Relaxed structures: Fm-3m Al(111) on Pm-3m SmRh(111)

3 cells of Al(111) on 1 of SmRh(111), with [11-2] along [10-1]; the film is strained by +0.7% and +0.7% in the plane and −0.4% along its normal. The learned potential PET-MAD placed the film on the substrate, for up to three pairs of terminations. DFT then relaxed up to 6 Å on each side of the interface, with the rest of the substrate held and the rest of the film rigid, and the same atoms of each slab alone.

The interface (Al18Rh6Sm6), relaxed in r2SCAN+rVV10:
30
Lattice="4.9047 0 0 -2.4524 4.2476 0 0 0 38.4" pbc="T T F"
Sm 0 0.001 7.202
Rh -0.004 2.829 8.206
Sm 2.453 1.415 9.092
Rh 2.451 4.246 9.968
Sm 0.001 2.831 11.019
Rh 2.452 1.416 11.932
Sm 4.892 0.008 12.973
Rh -0.017 2.846 14.035
Sm 2.435 1.419 14.954
Rh 2.429 4.246 15.94
Sm -0.02 2.799 17.017
Rh 2.423 1.17 18.056
Al -0.005 0.11 18.424
Al 2.769 2.392 20.113
Al 0.181 3.959 20.052
Al 2.017 3.99 22.209
Al 2.006 1.119 22.348
Al -0.428 2.534 22.279
Al 3.621 1.095 24.624
Al 1.169 2.511 24.624
Al -1.284 3.926 24.624
Al 0.351 1.095 26.912
Al 2.803 2.511 26.912
Al 0.351 3.926 26.912
Al 1.991 1.09 29.197
Al -0.461 2.506 29.197
Al 1.991 3.922 29.197
Al 3.627 1.084 31.506
Al 1.175 2.5 31.506
Al -1.277 3.916 31.506

The strained slab of Fm-3m Al(111) alone (Al18), relaxed in r2SCAN+rVV10:
18
Lattice="4.9047 0 0 -2.4524 4.2476 0 0 0 25.6" pbc="T T F"
Al 0.391 1.169 6.979
Al 2.843 2.584 6.979
Al 0.391 4 6.979
Al 2.012 1.146 9.317
Al -0.44 2.562 9.317
Al 2.012 3.978 9.317
Al 3.65 1.15 11.656
Al 1.197 2.566 11.656
Al -1.255 3.981 11.656
Al 0.38 1.15 13.944
Al 2.832 2.566 13.944
Al 0.38 3.981 13.944
Al 2.02 1.145 16.229
Al -0.433 2.561 16.229
Al 2.02 3.977 16.229
Al 3.656 1.139 18.538
Al 1.204 2.555 18.538
Al -1.249 3.971 18.538
